Relaxed structures from a DFT study of interstitial C in HfZrO4 (P21)

They can include metastable forms and reference structures, such as a clean host or a free molecule. Learned potentials proposed many of the starting structures, and made any amorphous part.

A periodic cell (CHf32O128Zr32, charge -2), relaxed in r2SCAN:
193
Lattice="10.1016 -10.1551 -0.0009 -10.1016 -10.1551 0.0009 -10.097 0 -10.5312" pbc="T T T"
Hf -13.979 -15.223 -10.36
Hf -8.99 -15.028 -10.371
Hf -13.995 -10.144 -10.358
Hf -8.929 -10.097 -10.37
Hf -13.95 -5.079 -10.362
Hf -8.918 -5.054 -10.359
Hf -3.856 -10.15 -10.349
Hf -18.999 -10.112 -10.328
O -8.195 -17.89 -10.06
O -7.925 -1.847 -9.868
O -12.981 -11.949 -9.834
O -2.839 -11.937 -9.843
O -7.899 -11.829 -9.845
O -12.885 -6.879 -9.825
O -7.891 -6.857 -9.834
O -2.865 -6.891 -9.846
C -7.707 -16.567 -9.631
O -5.235 -13.986 -9.4
O -10.385 -13.867 -9.297
O -15.38 -8.899 -9.28
O -5.253 -8.874 -9.331
O -0.297 -8.902 -9.272
O -10.299 -8.834 -9.318
O -10.284 -3.783 -9.34
O -5.252 -3.793 -9.341
O -10.348 -16.462 -9.177
O -5.045 -16.534 -9.113
O -15.346 -11.42 -9.124
O -10.305 -11.35 -9.144
O -5.241 -11.424 -9.111
O -0.189 -11.415 -9.14
O -10.257 -6.312 -9.128
O -5.234 -6.334 -9.125
O -7.918 -14.22 -8.716
O -13.021 -14.538 -8.595
O -2.859 -14.509 -8.625
O -13.001 -9.463 -8.606
O -2.927 -9.46 -8.58
O -7.949 -9.405 -8.599
O -7.942 -4.369 -8.605
O -8.051 -19.836 -8.462
Zr -8.977 -17.819 -8.098
Zr -13.976 -12.677 -8.061
Zr -3.908 -12.731 -8.06
Zr -8.94 -12.584 -8.068
Zr -8.912 -7.58 -8.058
Zr -3.86 -7.599 -8.066
Zr -8.907 -2.497 -8.081
Zr -6.521 -15.568 -8.007
Zr -13.927 -7.627 -8.014
Zr -11.281 -15.2 -7.735
Zr -16.345 -10.161 -7.683
Zr -1.201 -10.157 -7.718
Zr -11.284 -10.114 -7.719
Zr -6.232 -10.122 -7.73
Zr -6.231 -5.051 -7.733
Zr -11.269 -5.047 -7.738
O -12.261 -11.974 -7.196
O -2.173 -12.005 -7.195
O -7.247 -11.902 -7.166
O -12.231 -6.899 -7.181
O -7.198 -6.889 -7.186
O -2.153 -6.906 -7.186
O -7.168 -1.906 -7.196
O -7.218 -17.348 -7.118
O -9.919 -13.924 -6.677
O -9.915 -8.859 -6.659
O -4.874 -8.863 -6.661
O -9.902 -3.792 -6.686
O -4.862 -3.8 -6.665
O -4.804 -13.934 -6.625
O -14.94 -8.901 -6.621
O 0.175 -8.883 -6.604
O -9.908 -16.474 -6.485
O -4.907 -16.518 -6.475
O -14.945 -11.428 -6.456
O -4.884 -11.4 -6.471
O 0.188 -11.42 -6.462
O -9.892 -6.33 -6.464
O -4.845 -6.33 -6.466
O -9.934 -11.378 -6.448
O -7.272 -14.56 -6.079
O -2.177 -14.517 -5.961
O -12.301 -9.397 -5.96
O -7.258 -9.374 -5.954
O -2.215 -9.403 -5.959
O -7.233 -4.354 -5.955
O -2.202 -4.323 -5.966
O 2.912 -9.535 -5.872
Hf -6.229 -12.758 -5.517
Hf -6.2 -17.794 -5.388
Hf -11.275 -12.68 -5.434
Hf -1.181 -12.701 -5.446
Hf -11.259 -7.597 -5.418
Hf -6.221 -7.593 -5.433
Hf -1.169 -7.602 -5.433
Hf -6.221 -2.538 -5.427
Hf -3.927 -15.221 -5.153
Hf -8.919 -15.215 -5.117
Hf -13.972 -10.152 -5.081
Hf -3.893 -10.153 -5.096
Hf 1.166 -10.157 -5.08
Hf -8.91 -10.143 -5.081
Hf -8.925 -5.06 -5.102
Hf -3.877 -5.066 -5.094
O -2.853 -17.038 -4.576
O -7.903 -11.97 -4.588
O 2.19 -11.982 -4.571
O -2.84 -11.939 -4.572
O -7.906 -6.873 -4.559
O -2.851 -6.86 -4.565
O 2.204 -6.866 -4.566
O -2.848 -1.796 -4.565
O -5.284 -13.969 -4.067
O -0.193 -13.952 -4.088
O -10.284 -8.866 -4.053
O -5.25 -8.87 -4.06
O -5.246 -3.801 -4.061
O -0.198 -3.79 -4.073
O -0.208 -8.868 -4.044
O 4.88 -8.885 -4.026
O -5.223 -16.496 -3.857
O -0.188 -16.485 -3.87
O -10.279 -11.408 -3.853
O -5.218 -11.428 -3.875
O 4.873 -11.415 -3.851
O -5.236 -6.331 -3.868
O -0.185 -6.332 -3.876
O -0.169 -11.415 -3.845
O -7.946 -14.529 -3.368
O -2.913 -14.513 -3.368
O 2.15 -14.531 -3.359
O -2.873 -19.594 -3.34
O -7.948 -9.462 -3.317
O -2.9 -9.434 -3.344
O 2.155 -9.421 -3.335
O -2.889 -4.359 -3.345
Zr -3.847 -17.748 -2.794
Zr -8.906 -12.675 -2.813
Zr -3.88 -12.684 -2.814
Zr 1.21 -12.676 -2.785
Zr -8.915 -7.578 -2.781
Zr -3.87 -7.589 -2.797
Zr 1.189 -7.585 -2.808
Zr -3.869 -2.523 -2.785
Zr -6.233 -15.208 -2.471
Zr -1.203 -15.2 -2.494
Zr -6.216 -10.164 -2.476
Zr -1.185 -10.123 -2.472
Zr 3.873 -10.114 -2.452
Zr -1.174 -5.047 -2.472
Zr -11.27 -10.128 -2.447
Zr -6.244 -5.067 -2.444
O -7.166 -12.057 -1.975
O -2.139 -17.048 -1.92
O -2.182 -11.956 -1.937
O 2.885 -11.893 -1.934
O -7.18 -6.945 -1.932
O -2.151 -6.897 -1.932
O 2.9 -6.894 -1.929
O -2.147 -1.817 -1.927
O 0.082 -13.881 -1.458
O -4.87 -13.954 -1.408
O -9.916 -8.855 -1.386
O -4.823 -8.88 -1.391
O 0.184 -8.854 -1.408
O 5.247 -8.864 -1.392
O -4.885 -3.795 -1.425
O 0.193 -3.782 -1.413
O -4.849 -16.484 -1.204
O 0.222 -16.428 -1.218
O -9.884 -11.385 -1.19
O -4.836 -11.423 -1.207
O 0.184 -11.38 -1.193
O 5.244 -11.407 -1.188
O -4.85 -6.321 -1.209
O 0.205 -6.315 -1.208
O 2.745 -14.294 -0.829
O -2.226 -14.471 -0.705
O -7.137 -9.635 -0.69
O -2.19 -9.422 -0.684
O 2.846 -9.357 -0.704
O 7.902 -9.401 -0.698
O -2.187 -4.316 -0.715
O 2.859 -4.345 -0.704
Hf -1.137 -17.725 -0.162
Hf -6.228 -12.675 -0.183
Hf 3.857 -12.667 -0.155
Hf -1.216 -12.634 -0.194
Hf -1.159 -7.598 -0.176
Hf 3.886 -7.594 -0.17
Hf -1.162 -2.507 -0.166
Hf -6.214 -7.659 -0.147

A periodic cell (CHf32O128Zr32, charge -1, atomic moments summing to 0.7 μB), relaxed in r2SCAN:
193
Lattice="10.1016 -10.1551 -0.0009 -10.1016 -10.1551 0.0009 -10.097 0 -10.5312" pbc="T T T"
Hf -13.974 -15.235 -10.361
Hf -8.933 -15.177 -10.377
Hf -19.086 -10.216 -10.363
Hf -3.86 -10.158 -10.355
Hf -13.979 -10.148 -10.363
Hf -8.924 -10.139 -10.363
Hf -13.983 -5.084 -10.343
Hf -8.916 -5.057 -10.348
O -7.975 -1.947 -9.973
O -2.932 -12.012 -9.885
O -7.9 -16.944 -9.825
O -12.953 -11.95 -9.827
O -7.898 -11.945 -9.841
O -12.951 -6.88 -9.831
O -7.899 -6.885 -9.843
O -2.85 -6.875 -9.84
O -10.264 -18.971 -9.326
O -5.258 -13.961 -9.33
O -10.299 -13.911 -9.332
O -0.387 -11.457 -9.268
O -15.303 -8.885 -9.344
O -10.292 -8.866 -9.335
O -5.23 -8.879 -9.329
O -10.279 -3.793 -9.323
O -5.236 -3.81 -9.337
O -15.353 -11.441 -9.161
O -5.239 -16.505 -9.106
O -10.322 -16.419 -9.15
O -10.278 -11.395 -9.132
O -5.245 -11.411 -9.126
O -10.278 -6.332 -9.133
O -5.223 -6.342 -9.117
O -7.785 -19.257 -8.64
O -12.998 -14.512 -8.612
O -7.962 -14.508 -8.599
O -2.884 -14.526 -8.606
O -12.984 -9.46 -8.603
O -2.853 -9.457 -8.622
O -7.941 -9.444 -8.609
O -7.945 -4.403 -8.602
C 1.757 -10.29 -8.193
Zr -8.974 -17.575 -8.053
Zr -13.976 -12.688 -8.064
Zr -8.914 -12.658 -8.064
Zr -3.851 -12.674 -8.073
Zr -13.975 -7.623 -8.055
Zr -8.908 -7.594 -8.072
Zr -3.845 -7.615 -8.063
Zr -8.861 -2.432 -8.106
Zr -1.076 -10.135 -7.764
Zr -11.304 -15.161 -7.717
Zr -6.233 -15.2 -7.728
Zr -16.336 -10.288 -7.668
Zr -11.278 -10.134 -7.734
Zr -6.227 -10.136 -7.734
Zr -11.25 -5.038 -7.74
Zr -6.235 -5.044 -7.718
O -12.25 -11.997 -7.195
O -7.202 -11.971 -7.191
O -2.157 -11.982 -7.203
O -12.251 -6.905 -7.196
O -7.194 -6.922 -7.2
O -2.146 -6.88 -7.194
O -7.015 -2.182 -7.229
O -7.245 -16.981 -7.145
O -9.915 -13.922 -6.668
O -4.86 -13.946 -6.667
O -9.912 -8.864 -6.674
O -4.858 -8.883 -6.674
O 0.231 -8.803 -6.655
O -9.876 -3.772 -6.672
O -14.948 -8.867 -6.628
O -4.806 -3.832 -6.639
O -4.856 -16.481 -6.469
O -9.927 -16.433 -6.462
O -9.903 -11.397 -6.47
O -4.847 -11.407 -6.468
O -4.839 -6.358 -6.458
O -9.898 -6.325 -6.471
O -14.929 -11.432 -6.446
O 0.154 -11.412 -6.441
O -7.249 -14.454 -5.959
O -2.183 -14.49 -5.973
O -12.291 -9.414 -5.96
O -7.245 -9.408 -5.963
O -2.173 -9.394 -5.985
O 2.906 -9.419 -5.901
O -7.184 -4.453 -5.893
O -2.185 -4.33 -5.947
Hf -11.276 -7.599 -5.45
Hf -6.214 -17.765 -5.443
Hf -11.271 -12.671 -5.43
Hf -6.214 -12.669 -5.439
Hf -1.172 -12.689 -5.444
Hf -6.22 -7.604 -5.438
Hf -1.171 -7.604 -5.438
Hf -6.2 -2.597 -5.401
Hf -8.91 -15.208 -5.088
Hf -3.871 -15.222 -5.106
Hf -13.982 -10.129 -5.089
Hf -8.926 -10.137 -5.101
Hf -3.853 -10.137 -5.116
Hf 1.188 -10.134 -5.116
Hf -8.925 -5.069 -5.096
Hf -3.867 -5.086 -5.091
O -2.847 -17.022 -4.57
O 2.204 -11.966 -4.613
O -7.9 -11.938 -4.574
O -2.844 -11.94 -4.572
O -7.907 -6.892 -4.56
O -2.846 -6.881 -4.559
O 2.205 -6.864 -4.557
O -2.847 -1.786 -4.563
O -5.242 -13.949 -4.073
O -0.193 -13.948 -4.064
O -10.298 -8.869 -4.075
O -5.239 -8.878 -4.078
O -0.193 -8.87 -4.068
O -0.184 -3.791 -4.069
O 4.854 -8.866 -4.038
O -5.226 -3.825 -4.034
O -5.222 -16.489 -3.868
O -0.182 -16.485 -3.868
O -10.286 -11.408 -3.881
O -5.224 -11.409 -3.875
O -0.166 -11.407 -3.86
O 4.875 -11.419 -3.859
O -0.174 -6.335 -3.863
O -5.229 -6.348 -3.846
O -2.89 -14.512 -3.352
O -2.894 -19.585 -3.346
O -7.942 -14.52 -3.339
O 2.159 -14.521 -3.331
O 2.144 -9.461 -3.332
O -7.952 -9.449 -3.335
O -2.888 -9.446 -3.349
O -2.877 -4.365 -3.341
Zr -3.87 -17.753 -2.794
Zr -8.92 -12.672 -2.808
Zr -3.867 -12.669 -2.809
Zr 1.189 -12.669 -2.809
Zr -8.925 -7.6 -2.798
Zr -3.875 -7.618 -2.788
Zr 1.191 -7.605 -2.797
Zr -3.867 -2.527 -2.794
Zr -6.232 -15.227 -2.475
Zr -1.182 -15.206 -2.473
Zr -6.242 -10.151 -2.471
Zr -11.283 -10.132 -2.483
Zr -1.172 -10.137 -2.473
Zr 3.874 -10.132 -2.464
Zr -1.176 -5.072 -2.467
Zr -6.236 -5.08 -2.446
O -7.178 -12.013 -1.965
O -2.157 -17.046 -1.929
O -2.156 -11.976 -1.931
O 2.896 -11.978 -1.935
O -7.214 -6.926 -1.907
O -2.156 -6.915 -1.929
O 2.91 -6.924 -1.933
O -2.163 -1.82 -1.935
O -4.863 -13.96 -1.413
O 0.177 -13.935 -1.41
O -9.945 -8.864 -1.415
O -4.893 -8.887 -1.411
O 0.181 -8.873 -1.402
O 5.242 -8.875 -1.394
O -4.866 -3.808 -1.395
O 0.179 -3.798 -1.407
O -9.909 -11.413 -1.256
O -4.852 -16.493 -1.199
O 0.198 -16.475 -1.202
O -4.844 -11.421 -1.215
O 0.197 -11.405 -1.2
O 5.238 -11.41 -1.209
O -4.873 -6.355 -1.173
O 0.202 -6.337 -1.198
O -2.201 -14.48 -0.699
O 2.845 -14.463 -0.706
O -7.267 -9.464 -0.672
O -2.207 -9.405 -0.705
O 2.855 -9.409 -0.696
O 7.903 -9.408 -0.708
O -2.206 -4.372 -0.7
O 2.873 -4.378 -0.711
Hf -1.174 -17.756 -0.184
Hf -6.211 -12.718 -0.199
Hf -1.181 -12.668 -0.175
Hf 3.886 -12.679 -0.17
Hf -1.175 -7.602 -0.167
Hf 3.885 -7.61 -0.163
Hf -1.202 -2.551 -0.188
Hf -6.247 -7.636 -0.133

A periodic cell (CHf32O128Zr32, charge +1, atomic moments summing to 0.7 μB), relaxed in r2SCAN:
193
Lattice="10.1016 -10.1551 -0.0009 -10.1016 -10.1551 0.0009 -10.097 0 -10.5312" pbc="T T T"
Hf -13.973 -15.239 -10.369
Hf -8.93 -15.233 -10.355
Hf -8.933 -10.154 -10.371
Hf -3.899 -10.159 -10.385
Hf -19.034 -10.14 -10.367
Hf -13.975 -10.146 -10.366
Hf -13.975 -5.073 -10.354
Hf -8.918 -5.083 -10.355
O -7.907 -11.96 -9.872
O -2.875 -11.963 -9.858
O -7.896 -17.03 -9.836
O -12.966 -11.943 -9.846
O -12.944 -6.883 -9.83
O -7.887 -6.863 -9.838
O -2.835 -6.874 -9.837
O -7.886 -1.794 -9.729
O -5.262 -8.888 -9.355
O -10.296 -13.955 -9.333
O -5.25 -13.95 -9.342
O -15.355 -8.881 -9.301
O -10.3 -8.877 -9.333
O -0.19 -8.876 -9.339
O -10.314 -3.794 -9.32
O -5.239 -3.81 -9.33
O -0.241 -11.409 -9.18
O -5.214 -6.365 -9.155
O -10.272 -16.495 -9.127
O -5.223 -16.495 -9.126
O -15.377 -11.426 -9.107
O -10.292 -11.418 -9.133
O -5.245 -11.42 -9.142
O -10.277 -6.333 -9.127
O -7.947 -19.607 -8.611
O -12.977 -14.509 -8.628
O -7.948 -14.516 -8.612
O -2.895 -14.538 -8.603
O -12.998 -9.45 -8.611
O -7.955 -9.466 -8.627
O -2.928 -9.458 -8.631
O -7.946 -4.34 -8.585
Zr -8.891 -17.733 -8.071
Zr -13.946 -12.677 -8.102
Zr -8.915 -12.675 -8.072
Zr -3.877 -12.68 -8.071
Zr -13.947 -7.586 -8.063
Zr -8.92 -7.614 -8.067
Zr -3.873 -7.619 -8.075
Zr -9.052 -2.534 -8.13
Zr -1.228 -10.124 -7.754
Zr -6.237 -5.135 -7.765
Zr -11.273 -15.208 -7.744
Zr -6.227 -15.195 -7.74
Zr -16.305 -10.072 -7.734
Zr -11.281 -10.139 -7.727
Zr -6.239 -10.144 -7.738
Zr -11.284 -5.071 -7.707
O -7.199 -16.995 -7.205
O -12.258 -11.99 -7.191
O -7.205 -11.992 -7.198
O -2.173 -11.99 -7.202
O -7.168 -6.997 -7.243
O -12.236 -6.903 -7.185
O -2.17 -6.885 -7.197
O -7.432 -1.848 -6.836
O -4.86 -13.95 -6.668
O -9.915 -13.935 -6.673
O -14.962 -8.871 -6.671
O -9.922 -8.869 -6.666
O -4.871 -8.896 -6.677
O 0.116 -8.8 -6.704
O -4.781 -3.836 -6.682
O -9.895 -3.777 -6.645
O -9.897 -16.465 -6.474
O -4.835 -16.485 -6.476
O -14.986 -11.427 -6.512
O -9.905 -11.407 -6.466
O -4.856 -11.421 -6.463
O 0.109 -11.333 -6.518
O -4.821 -6.375 -6.481
O -9.873 -6.315 -6.461
O 2.793 -9.23 -6.084
O -7.244 -14.479 -5.962
O -2.189 -14.477 -5.959
O -12.306 -9.415 -5.965
O -7.25 -9.435 -5.964
O -2.22 -9.385 -5.979
O -2.164 -4.371 -5.952
O -7.067 -4.597 -5.95
C 2.263 -11.684 -5.485
Hf -1.193 -7.56 -5.459
Hf -6.221 -17.724 -5.448
Hf -11.267 -12.69 -5.435
Hf -6.222 -12.688 -5.434
Hf -1.158 -12.666 -5.432
Hf -11.249 -7.594 -5.43
Hf -6.221 -7.621 -5.443
Hf -5.946 -2.739 -5.405
Hf 1.088 -9.896 -5.188
Hf -8.923 -15.21 -5.098
Hf -3.869 -15.223 -5.098
Hf -13.97 -10.167 -5.105
Hf -3.882 -10.153 -5.097
Hf -8.926 -10.149 -5.09
Hf -3.81 -5.164 -5.085
Hf -8.87 -5.04 -5.076
O 2.093 -12.815 -4.764
O -2.845 -17.031 -4.571
O -7.899 -11.948 -4.555
O -2.813 -11.933 -4.553
O -7.912 -6.923 -4.583
O 2.185 -6.87 -4.573
O -2.886 -1.841 -4.59
O -2.851 -6.907 -4.545
O -5.245 -13.958 -4.069
O -10.302 -8.874 -4.059
O -5.253 -8.9 -4.067
O 4.841 -8.907 -4.098
O -0.183 -3.784 -4.063
O -0.253 -13.957 -4.025
O -0.296 -8.812 -4.029
O -5.172 -3.907 -4
O -5.236 -16.502 -3.869
O -0.179 -16.491 -3.886
O 4.859 -11.491 -3.878
O -10.3 -11.414 -3.869
O -5.227 -11.434 -3.853
O -0.024 -11.39 -3.897
O -5.221 -6.392 -3.85
O -0.175 -6.311 -3.867
O -2.907 -19.63 -3.356
O 2.147 -9.43 -3.418
O -7.94 -14.518 -3.335
O -2.918 -14.54 -3.333
O -7.955 -9.462 -3.327
O -2.913 -9.48 -3.326
O -2.854 -4.384 -3.339
O 2.086 -14.715 -3.227
Zr -3.87 -17.773 -2.815
Zr -8.924 -12.677 -2.801
Zr -3.868 -12.691 -2.792
Zr -8.916 -7.591 -2.812
Zr -3.867 -7.646 -2.771
Zr 1.173 -7.587 -2.792
Zr -3.842 -2.556 -2.766
Zr 1.128 -12.765 -2.733
Zr -6.231 -15.22 -2.47
Zr -1.202 -15.243 -2.482
Zr -6.245 -10.157 -2.464
Zr -1.173 -10.161 -2.487
Zr -11.276 -10.126 -2.47
Zr 3.847 -10.145 -2.511
Zr -1.165 -5.069 -2.457
Zr -6.233 -5.131 -2.438
O 2.874 -12.012 -2.033
O -2.158 -17.088 -1.939
O -7.221 -11.988 -1.888
O -2.135 -12.004 -1.942
O -7.187 -6.966 -1.909
O -2.156 -6.91 -1.92
O 2.888 -6.905 -1.933
O -2.149 -1.824 -1.936
O -4.879 -13.959 -1.398
O 0.159 -13.975 -1.376
O -9.913 -8.878 -1.402
O -4.875 -8.898 -1.381
O 0.183 -8.894 -1.411
O 5.217 -8.893 -1.432
O -4.87 -3.82 -1.391
O 0.187 -3.803 -1.387
O -4.853 -16.506 -1.212
O 0.192 -16.499 -1.204
O -9.898 -11.419 -1.207
O -4.853 -11.43 -1.186
O 0.184 -11.436 -1.199
O 5.219 -11.427 -1.226
O -4.854 -6.359 -1.182
O 0.202 -6.348 -1.194
O -2.212 -14.491 -0.71
O 2.846 -14.491 -0.692
O -7.245 -9.435 -0.679
O -2.205 -9.422 -0.712
O 2.833 -9.427 -0.746
O 7.892 -9.419 -0.709
O -2.206 -4.327 -0.7
O 2.849 -4.339 -0.687
Hf -1.173 -17.772 -0.176
Hf -6.228 -12.697 -0.16
Hf -1.187 -12.696 -0.163
Hf 3.871 -12.7 -0.188
Hf -6.227 -7.626 -0.158
Hf -1.175 -7.62 -0.175
Hf 3.876 -7.624 -0.193
Hf -1.198 -2.527 -0.194

A periodic cell (CHf32O128Zr32, charge +3, atomic moments summing to 0.7 μB), relaxed in r2SCAN:
193
Lattice="10.1016 -10.1551 -0.0009 -10.1016 -10.1551 0.0009 -10.097 0 -10.5312" pbc="T T T"
Hf -13.986 -15.231 -10.369
Hf -8.927 -15.215 -10.365
Hf -19.308 -10.264 -10.398
Hf -13.889 -10.252 -10.375
Hf -8.937 -10.148 -10.351
Hf -3.888 -10.15 -10.351
Hf -8.935 -5.081 -10.366
Hf -13.958 -5.033 -10.334
O -7.887 -17.011 -9.819
O -12.921 -11.956 -9.831
O -7.913 -11.954 -9.83
O -2.884 -11.98 -9.828
O -12.964 -6.879 -9.82
O -7.903 -6.865 -9.825
O -2.851 -6.877 -9.833
O -7.951 -1.778 -9.817
C -16.918 -9.568 -9.692
O -15.729 -8.945 -9.387
O -10.299 -13.953 -9.325
O -5.252 -13.963 -9.313
O -10.335 -8.879 -9.317
O -5.251 -8.878 -9.323
O -0.17 -8.874 -9.294
O -10.298 -3.797 -9.32
O -5.251 -3.808 -9.332
O -5.213 -16.518 -9.151
O -10.291 -16.48 -9.136
O -10.294 -11.411 -9.118
O -5.242 -11.415 -9.108
O -0.242 -11.42 -9.129
O -10.293 -6.336 -9.126
O -5.232 -6.343 -9.131
O -15.257 -11.441 -9.05
O -7.795 -19.585 -8.747
O -12.996 -14.534 -8.619
O -7.955 -14.526 -8.605
O -2.88 -14.518 -8.603
O -13.123 -9.417 -8.619
O -7.96 -9.444 -8.599
O -2.893 -9.447 -8.601
O -7.946 -4.356 -8.607
Zr -8.924 -12.67 -8.06
Zr -8.926 -7.607 -8.058
Zr -3.872 -7.603 -8.059
Zr -8.937 -2.552 -8.06
Zr -8.952 -17.665 -8.047
Zr -13.94 -12.748 -8.033
Zr -3.881 -12.674 -8.042
Zr -13.898 -7.552 -8.002
Zr -11.289 -15.202 -7.727
Zr -6.249 -15.215 -7.729
Zr -11.3 -10.132 -7.723
Zr -6.244 -10.14 -7.722
Zr -1.212 -10.129 -7.689
Zr -6.24 -5.084 -7.734
Zr -11.263 -5.046 -7.722
Zr -16.234 -10.312 -7.492
O -7.213 -17.064 -7.19
O -12.271 -11.956 -7.18
O -7.217 -11.981 -7.177
O -2.165 -11.97 -7.173
O -12.253 -6.887 -7.173
O -7.213 -6.917 -7.179
O -2.145 -6.904 -7.186
O -7.215 -1.875 -7.14
O -4.873 -13.966 -6.667
O -9.923 -13.943 -6.663
O -14.948 -8.895 -6.655
O -9.935 -8.875 -6.66
O -4.868 -8.885 -6.662
O 0.224 -8.869 -6.688
O -9.913 -3.801 -6.654
O -4.887 -3.823 -6.659
O -9.897 -16.475 -6.483
O -4.855 -16.5 -6.471
O -9.919 -11.391 -6.456
O 0.197 -11.415 -6.472
O -9.914 -6.337 -6.459
O -4.85 -6.35 -6.468
O -4.863 -11.422 -6.447
O -4.848 -1.315 -6.369
O -7.252 -14.489 -5.974
O -2.2 -14.484 -5.966
O -12.314 -9.389 -5.973
O 2.835 -9.427 -5.987
O -2.217 -4.308 -5.982
O -7.257 -9.412 -5.933
O -2.187 -9.401 -5.945
O -7.254 -4.372 -5.946
Hf -6.225 -17.762 -5.429
Hf -11.27 -12.679 -5.426
Hf -6.229 -12.699 -5.441
Hf -1.178 -12.691 -5.425
Hf -11.262 -7.609 -5.41
Hf -6.228 -7.609 -5.432
Hf -1.163 -7.599 -5.434
Hf -6.258 -2.602 -5.371
Hf -8.921 -15.221 -5.092
Hf -3.877 -15.223 -5.095
Hf -8.923 -10.159 -5.079
Hf -3.871 -10.156 -5.099
Hf 1.152 -10.154 -5.078
Hf -8.944 -5.081 -5.084
Hf -3.866 -5.09 -5.098
Hf -13.954 -10.144 -5.043
O -2.854 -17.029 -4.566
O -2.851 -11.954 -4.556
O 2.191 -11.945 -4.551
O -2.839 -6.875 -4.563
O 2.202 -6.874 -4.571
O -7.885 -11.936 -4.543
O -7.916 -6.886 -4.545
O -2.823 -1.762 -4.537
O -5.245 -13.953 -4.064
O -0.204 -13.959 -4.052
O -5.24 -8.887 -4.07
O -0.208 -8.879 -4.066
O 4.845 -8.879 -4.06
O -5.233 -3.817 -4.054
O -0.194 -3.803 -4.074
O -10.285 -8.881 -4.049
O -5.244 -16.49 -3.874
O -0.194 -16.499 -3.86
O -0.19 -11.414 -3.863
O -5.24 -6.349 -3.867
O -0.173 -6.344 -3.878
O -10.27 -11.424 -3.846
O -5.223 -11.422 -3.842
O 4.868 -11.429 -3.828
O -7.937 -14.509 -3.353
O 2.164 -14.499 -3.352
O -2.896 -19.581 -3.329
O -2.901 -14.532 -3.337
O -2.919 -9.457 -3.319
O 2.153 -9.448 -3.348
O -2.89 -4.369 -3.348
O -7.925 -9.439 -3.241
Zr -3.889 -17.741 -2.795
Zr -8.916 -12.705 -2.797
Zr -3.848 -12.706 -2.792
Zr 1.175 -12.674 -2.791
Zr -8.94 -7.597 -2.804
Zr -3.858 -7.609 -2.811
Zr 1.19 -7.61 -2.792
Zr -3.875 -2.525 -2.783
Zr -6.235 -15.22 -2.469
Zr -1.189 -15.225 -2.458
Zr -11.318 -10.162 -2.483
Zr -6.181 -10.176 -2.524
Zr -1.181 -10.14 -2.47
Zr 3.864 -10.147 -2.45
Zr -1.181 -5.086 -2.493
Zr -6.219 -5.009 -2.507
O -2.157 -17.076 -1.916
O -2.172 -11.969 -1.903
O 2.889 -12.001 -1.911
O -7.254 -11.914 -1.875
O -7.21 -6.878 -1.925
O -2.151 -6.929 -1.927
O 2.89 -6.896 -1.92
O -2.193 -1.827 -1.912
O 0.191 -13.967 -1.394
O -4.891 -13.942 -1.396
O -9.907 -8.925 -1.387
O 0.172 -8.881 -1.396
O 5.237 -8.872 -1.396
O -4.967 -8.816 -1.362
O -4.873 -3.766 -1.391
O 0.164 -3.824 -1.411
O -4.796 -6.248 -1.254
O -4.861 -16.486 -1.208
O 0.199 -16.515 -1.198
O -4.896 -11.405 -1.173
O 0.194 -11.417 -1.203
O 5.227 -11.401 -1.176
O 0.194 -6.346 -1.202
O 0.109 -1.325 -1.214
O -2.209 -14.484 -0.707
O 2.882 -14.537 -0.69
O -2.209 -9.415 -0.696
O 2.837 -9.406 -0.695
O 7.927 -9.44 -0.675
O -2.205 -4.359 -0.709
O 2.826 -4.303 -0.709
O -7.277 -9.401 -0.426
Hf -6.176 -7.345 -0.261
Hf -1.197 -17.764 -0.169
Hf -1.142 -12.698 -0.174
Hf 3.873 -12.683 -0.154
Hf -1.171 -7.6 -0.172
Hf 3.869 -7.614 -0.165
Hf -1.252 -2.6 -0.174
Hf -6.259 -12.706 -0.146
